Relaxed structures from a DFT study of a free-standing (110) film of 8 cation layers cut from polar orthorhombic (Pca21) ZrO2; polar axis c, with 5 H2O taken up on each face per 37 Å² cell

They can include metastable forms, forms that only their symmetry keeps from distorting, and reference structures, such as a clean host or a free molecule. Many lattices were held, and may come from another functional. Learned potentials proposed many of the starting structures, and made any amorphous part.

A film (20 H, 42 O and 16 Zr atoms), relaxed in r2SCAN+rVV10:
78
Lattice="5.0847 0 0 0 7.3097 0 0 0 35.8" pbc="T T F"
H 1.107 1.48 7.011
O 1.3 1.747 7.911
H 1.253 0.922 8.507
H 0.331 2.695 8.96
H 2.295 2.759 9.049
H 3.227 4.885 9.012
O 3.569 5.794 8.964
H 2.784 6.337 9.182
H 0.349 6.657 9.239
O 1.106 7.155 9.587
O 0.032 3.265 9.701
H 4.092 3.173 9.796
O 2.64 3.105 9.888
H 4.41 5.45 10.484
H 3.206 1.424 10.626
O 3.197 0.711 11.29
O 4.985 5.341 11.278
Zr 1.295 3.595 11.501
O 2.384 5.375 11.695
Zr 1.269 7.094 11.69
O 0.592 1.734 12.076
O 3.077 3.19 12.61
Zr 3.774 5.221 13.18
Zr 3.859 1.472 13.27
O 0.012 6.88 13.411
O 0.476 4.065 13.466
O 2.557 7.145 13.532
O 0.009 1.74 14.944
O 3.024 4.691 14.977
O 2.549 1.925 15.112
Zr 1.27 0.04 15.202
Zr 1.237 3.579 15.31
O 0.509 5.549 15.81
O 3.074 7.05 16.317
Zr 3.79 1.714 16.818
Zr 3.791 5.252 16.941
O 5.065 3.394 17.033
O 0.534 0.622 17.154
O 2.523 3.557 17.196
O 3.076 1.176 18.642
O 5.065 5.551 18.6
O 2.523 5.714 18.762
Zr 1.249 3.855 18.855
Zr 1.249 0.084 18.977
O 0.532 2.058 19.477
O 3.053 3.559 19.984
Zr 3.78 5.527 20.486
Zr 3.813 1.758 20.594
O 0.007 7.182 20.683
O 0.483 4.417 20.819
O 2.553 0.057 20.852
O 0.014 1.963 22.265
O 3.02 5.041 22.33
O 2.555 2.227 22.383
Zr 1.317 0.325 22.525
Zr 1.233 3.886 22.616
O 0.533 5.917 23.183
O 3.135 0.062 23.718
Zr 3.811 2.013 24.104
O 4.926 3.732 24.102
Zr 3.838 5.511 24.296
O 0.656 1.086 24.505
O 2.443 3.767 24.519
H 0.668 0.373 25.168
H 1.869 3.658 25.313
O 0.101 6.001 25.906
H 1.552 5.932 26
O 2.576 5.841 26.096
O 3.651 1.952 26.208
H 2.894 2.449 26.558
H 0.243 2.774 26.613
H 4.842 6.356 26.743
O 1.027 3.318 26.833
H 0.684 4.226 26.779
H 2.873 6.406 26.842
H 3.803 0.877 27.285
O 3.852 0.05 27.878
H 3.73 0.323 28.789

A film (20 H, 42 O and 16 Zr atoms), relaxed in r2SCAN+rVV10:
78
Lattice="5.0847 0 0 0 7.3097 0 0 0 35.6" pbc="T T F"
H 1.113 1.478 7.001
O 1.309 1.745 7.9
H 1.266 0.921 8.497
H 0.35 2.695 8.947
H 2.316 2.758 9.036
H 3.248 4.885 9
O 3.589 5.794 8.951
H 2.803 6.336 9.17
H 0.369 6.656 9.229
O 1.126 7.154 9.576
O 0.052 3.266 9.69
H 4.113 3.174 9.785
O 2.661 3.103 9.875
H 4.43 5.449 10.473
H 3.23 1.421 10.615
O 3.219 0.709 11.279
O 5.006 5.34 11.267
Zr 1.316 3.594 11.487
O 2.405 5.373 11.683
Zr 1.29 7.092 11.68
O 0.614 1.733 12.064
O 3.098 3.188 12.598
Zr 3.795 5.218 13.169
Zr 3.88 1.47 13.259
O 0.033 6.878 13.401
O 0.498 4.063 13.454
O 2.577 7.142 13.521
O 0.031 1.738 14.933
O 3.046 4.687 14.966
O 2.57 1.923 15.1
Zr 1.291 0.036 15.192
Zr 1.257 3.577 15.297
O 0.53 5.545 15.799
O 3.097 7.046 16.304
Zr 3.811 1.711 16.805
Zr 3.81 5.248 16.931
O 5.084 3.391 17.023
O 0.557 0.62 17.143
O 2.541 3.553 17.185
O 3.099 1.171 18.627
O 0 5.548 18.593
O 2.543 5.71 18.75
Zr 1.269 3.852 18.845
Zr 1.269 0.079 18.966
O 0.553 2.054 19.466
O 3.083 3.555 19.963
Zr 3.8 5.521 20.477
Zr 3.833 1.756 20.579
O 0.023 7.181 20.676
O 2.565 0.057 20.831
O 0.516 4.42 20.816
O 0.034 1.979 22.244
O 3.054 5.012 22.317
O 2.564 2.24 22.381
Zr 1.33 0.329 22.502
Zr 1.247 3.893 22.623
O 0.57 5.912 23.178
O 3.187 0.063 23.599
Zr 3.817 2.024 24.078
O 4.953 3.722 24.119
Zr 3.862 5.532 24.27
O 0.651 1.078 24.485
O 2.493 3.808 24.567
H 0.68 0.407 25.183
H 1.96 3.703 25.398
O 0.103 5.909 25.921
H 1.601 6.075 25.99
O 2.613 6.217 26.008
O 3.354 1.531 26.075
H 2.761 7.193 26.106
H 2.69 2.092 26.499
H 0.672 4.265 26.727
H 4.807 6.304 26.713
O 1.312 3.564 26.954
H 4.517 1.27 27.134
H 0.807 2.767 27.22
O 0.261 1.127 27.683
H 5.056 1.106 28.599

A film (20 H, 42 O and 16 Zr atoms), relaxed in r2SCAN+rVV10:
78
Lattice="5.0847 0 0 0 7.3097 0 0 0 35.4" pbc="T T F"
H 2.48 0.697 6.988
O 2.773 0.673 7.903
H 3.325 6.342 8.366
H 1.946 0.53 8.454
O 3.831 5.546 8.633
H 2.24 2.801 8.872
H 3.191 4.845 8.861
H 0.122 7.016 9.092
O 0.787 0.266 9.514
H 0.191 1.914 9.489
O 0.042 2.89 9.59
H 4.115 3.033 9.604
O 2.619 3.198 9.664
H 4.483 5.403 10.191
H 3.2 1.391 10.403
O 5.016 5.298 11.02
O 3.174 0.718 11.1
Zr 1.299 3.572 11.319
O 2.393 5.382 11.467
Zr 1.257 7.08 11.509
O 0.628 1.73 11.991
O 3.096 3.193 12.406
Zr 3.771 5.211 12.962
Zr 3.853 1.464 13.084
O 0.004 6.863 13.205
O 0.493 4.093 13.27
O 2.559 7.124 13.342
O 0.004 1.739 14.755
O 3.039 4.684 14.769
O 2.547 1.923 14.908
Zr 1.272 0.039 15.005
Zr 1.24 3.581 15.11
O 0.523 5.55 15.621
O 3.078 7.05 16.116
Zr 3.793 1.715 16.619
Zr 3.794 5.251 16.737
O 5.067 3.395 16.836
O 0.539 0.623 16.956
O 2.524 3.556 16.991
O 3.081 1.173 18.44
O 5.065 5.55 18.403
O 2.525 5.711 18.557
Zr 1.252 3.854 18.655
Zr 1.251 0.081 18.778
O 0.535 2.056 19.277
O 3.065 3.556 19.772
Zr 3.782 5.523 20.283
Zr 3.815 1.757 20.391
O 0.005 7.183 20.487
O 2.547 0.057 20.64
O 0.497 4.422 20.624
O 0.019 1.981 22.054
O 3.038 5.012 22.124
O 2.549 2.242 22.19
Zr 1.313 0.331 22.313
Zr 1.231 3.894 22.43
O 0.555 5.912 22.987
O 3.173 0.066 23.404
Zr 3.802 2.026 23.888
O 4.938 3.724 23.927
Zr 3.844 5.532 24.074
O 0.635 1.078 24.296
O 2.477 3.807 24.375
H 0.659 0.405 24.993
H 1.945 3.704 25.207
O 0.08 5.912 25.728
H 1.579 6.076 25.791
O 2.59 6.217 25.805
O 3.339 1.529 25.885
H 2.741 7.192 25.907
H 2.672 2.087 26.309
H 0.657 4.27 26.536
H 4.782 6.304 26.521
O 1.298 3.57 26.764
H 4.502 1.272 26.946
H 0.793 2.774 27.033
O 0.245 1.135 27.497
H 5.038 1.112 28.412

A film (20 H, 42 O and 16 Zr atoms), relaxed in r2SCAN+rVV10:
78
Lattice="5.0847 0 0 0 7.3097 0 0 0 35.6" pbc="T T F"
H 1.735 5.871 7.013
O 2.472 6.402 7.339
H 3.968 5.692 7.695
O 4.869 5.434 8.013
H 2.07 6.882 8.093
H 0.13 6.241 8.468
H 0.058 3.952 8.733
H 2.248 2.765 8.805
H 0.586 1.047 9.146
O 0.07 3.152 9.333
O 0.912 0.165 9.372
H 4.143 3.036 9.5
O 2.665 2.944 9.654
H 4.44 5.37 10.173
H 3.174 1.386 10.339
O 5.023 5.312 10.944
O 3.218 0.69 11.026
Zr 1.326 3.572 11.206
O 2.416 5.38 11.336
Zr 1.286 7.094 11.376
O 0.601 1.748 11.797
O 3.1 3.196 12.314
Zr 3.783 5.22 12.868
Zr 3.863 1.458 12.975
O 0.021 6.88 13.097
O 0.51 4.093 13.161
O 2.566 7.118 13.244
O 0.023 1.742 14.64
O 3.054 4.682 14.67
O 2.56 1.92 14.803
Zr 1.281 0.036 14.9
Zr 1.252 3.581 15.004
O 0.531 5.547 15.513
O 3.09 7.047 16.013
Zr 3.804 1.713 16.512
Zr 3.806 5.249 16.638
O 5.08 3.392 16.732
O 0.549 0.621 16.851
O 2.536 3.554 16.889
O 3.094 1.175 18.334
O 5.08 5.547 18.301
O 2.54 5.71 18.454
Zr 1.266 3.851 18.554
Zr 1.267 0.081 18.67
O 0.552 2.054 19.175
O 3.082 3.558 19.671
Zr 3.8 5.521 20.178
Zr 3.829 1.756 20.292
O 0.022 7.181 20.379
O 2.567 0.05 20.537
O 0.513 4.419 20.523
O 0.03 1.977 21.947
O 3.049 5.009 22.032
O 2.564 2.236 22.08
Zr 1.329 0.336 22.201
Zr 1.24 3.874 22.329
O 0.577 5.913 22.877
O 3.187 0.06 23.315
Zr 3.811 2.004 23.819
O 4.932 3.726 23.814
Zr 3.86 5.519 23.937
O 0.697 1.118 24.171
O 2.46 3.771 24.282
H 0.72 0.482 24.902
H 1.864 3.665 25.056
H 1.334 5.97 25.575
O 0.302 6.05 25.563
O 2.797 6.04 25.732
O 3.585 1.58 25.822
H 3 6.988 25.892
H 2.874 2.018 26.313
H 0.256 2.413 26.331
H 0.004 5.884 26.476
O 1.002 2.972 26.626
H 3.452 5.269 27.091
H 0.554 3.644 27.161
O 4.144 4.955 27.736
H 3.902 5.327 28.587

A film (20 H, 42 O and 16 Zr atoms), relaxed in r2SCAN+rVV10:
78
Lattice="5.0847 0 0 0 7.3097 0 0 0 35.1" pbc="T T F"
H 1.72 5.871 6.977
O 2.456 6.406 7.3
H 3.948 5.699 7.671
O 4.847 5.441 7.994
H 2.053 6.887 8.054
H 0.114 6.25 8.439
H 0.051 3.952 8.698
H 2.245 2.761 8.765
H 0.58 1.052 9.11
O 0.907 0.169 9.334
O 0.066 3.15 9.294
H 4.138 3.034 9.462
O 2.662 2.941 9.614
H 4.442 5.368 10.13
H 3.17 1.385 10.301
O 5.02 5.311 10.905
O 3.214 0.688 10.988
Zr 1.323 3.571 11.166
O 2.413 5.379 11.296
Zr 1.282 7.093 11.337
O 0.597 1.746 11.758
O 3.096 3.194 12.276
Zr 3.779 5.219 12.828
Zr 3.86 1.456 12.937
O 0.505 4.091 13.121
O 0.017 6.878 13.057
O 2.562 7.117 13.205
O 0.021 1.74 14.603
O 3.05 4.681 14.63
O 2.558 1.918 14.766
Zr 1.278 0.035 14.862
Zr 1.25 3.579 14.963
O 0.527 5.545 15.473
O 3.086 7.046 15.975
Zr 3.802 1.712 16.475
Zr 3.803 5.248 16.598
O 5.077 3.391 16.69
O 0.544 0.618 16.814
O 2.533 3.554 16.85
O 3.085 1.172 18.296
O 5.075 5.546 18.261
O 2.534 5.709 18.419
Zr 1.26 3.851 18.512
Zr 1.26 0.078 18.635
O 0.543 2.053 19.133
O 3.071 3.554 19.635
Zr 3.791 5.52 20.146
Zr 3.82 1.755 20.248
O 0.015 7.181 20.343
O 2.563 0.05 20.508
O 0.508 4.418 20.48
O 0.019 1.984 21.905
O 3.048 5.008 21.989
O 2.558 2.221 22.051
Zr 1.317 0.334 22.172
Zr 1.237 3.881 22.282
O 0.552 5.905 22.832
O 3.139 0.043 23.35
Zr 3.823 2.007 23.772
O 4.954 3.721 23.814
Zr 3.865 5.528 23.944
O 0.671 1.102 24.121
O 2.476 3.79 24.205
H 0.628 0.405 24.808
H 1.897 3.732 24.979
O 0.122 6.158 25.494
H 1.599 6.066 25.648
O 3.45 1.622 25.776
O 2.611 5.95 25.817
H 3.125 0.739 26.002
H 4.79 6.336 26.343
H 2.597 5.148 26.413
H 2.659 2.853 26.672
H 4.599 2.223 27.05
O 2.311 3.663 27.119
H 1.41 3.407 27.439
O 5.001 2.708 27.801
H 4.263 3.241 28.123

A film (20 H, 42 O and 16 Zr atoms), relaxed in r2SCAN+rVV10:
78
Lattice="5.0847 0 0 0 7.3097 0 0 0 36" pbc="T T F"
H 1.366 3.769 7.009
O 1.604 4.15 7.857
H 3.095 5.47 8.439
H 0.91 3.842 8.502
O 3.537 6.142 8.979
H 2.542 3.229 9.121
H 2.789 6.7 9.27
H 0.324 7.099 9.284
H 0.453 2.13 9.704
O 1.038 0.226 9.773
O 0.251 3.078 9.864
O 2.84 3.064 10.034
H 3.871 3.146 10.022
H 4.401 5.452 10.542
H 3.256 1.326 10.695
O 4.996 5.345 11.316
O 3.235 0.688 11.424
Zr 1.313 3.597 11.66
O 2.384 5.391 11.782
Zr 1.263 7.113 11.777
O 0.64 1.746 12.281
O 3.115 3.203 12.718
Zr 3.776 5.243 13.267
Zr 3.865 1.469 13.394
O 0.015 6.88 13.515
O 0.501 4.107 13.565
O 2.566 7.139 13.649
O 0.017 1.758 15.059
O 3.049 4.697 15.073
O 2.556 1.934 15.215
Zr 1.28 0.051 15.304
Zr 1.251 3.595 15.418
O 0.532 5.558 15.922
O 3.088 7.061 16.419
Zr 3.802 1.725 16.923
Zr 3.803 5.264 17.041
O 5.077 3.406 17.141
O 0.545 0.631 17.259
O 2.532 3.568 17.293
O 3.087 1.186 18.742
O 5.074 5.559 18.708
O 2.534 5.721 18.859
Zr 1.26 3.864 18.96
Zr 1.26 0.091 19.078
O 0.545 2.066 19.58
O 3.075 3.569 20.077
Zr 3.793 5.531 20.583
Zr 3.822 1.767 20.697
O 0.014 7.192 20.785
O 2.56 0.059 20.942
O 0.506 4.43 20.928
O 0.023 1.987 22.352
O 3.042 5.018 22.437
O 2.557 2.245 22.484
Zr 1.322 0.344 22.606
Zr 1.233 3.883 22.734
O 0.569 5.922 23.282
O 3.18 0.069 23.72
Zr 3.803 2.012 24.222
O 4.924 3.734 24.219
Zr 3.853 5.527 24.343
O 0.69 1.127 24.576
O 2.452 3.78 24.686
H 0.713 0.49 25.306
H 1.856 3.672 25.46
H 1.327 5.977 25.98
O 0.296 6.059 25.968
O 2.791 6.047 26.138
O 3.579 1.588 26.227
H 2.994 6.994 26.299
H 2.866 2.025 26.716
H 0.247 2.425 26.727
H 5.082 5.89 26.88
O 0.994 2.984 27.017
H 3.447 5.278 27.499
H 0.55 3.653 27.559
O 4.14 4.966 28.144
H 3.907 5.353 28.991
